Relaxed crystal structures

Nd2(CN2)3 (C2/m), relaxed in r2SCAN:
{"group": "C2/m", "cell": {"a": 14.833, "b": 3.969, "c": 5.326, "beta": 96.22}, "sites": [["Nd", "4i", 0.1348, 0, 0.5731], ["C", "2a", 0, 0, 0], ["C", "4i", 0.3278, 0, 0.9046], ["N", "4i", 0.011, 0, 0.231], ["N", "4i", 0.3107, 0, 0.6714], ["N", "4i", 0.3418, 0, 0.1328]]}

Nd2(CN2)3 (R-3c), relaxed in r2SCAN:
{"group": "R-3c", "cell": {"a": 6.805, "c": 30.16}, "sites": [["Nd", "12c", 0, 0, 0.1615], ["C", "18e", 0.2827, 0, 0.25], ["N", "36f", 0.013, 0.4258, 0.9542]]}
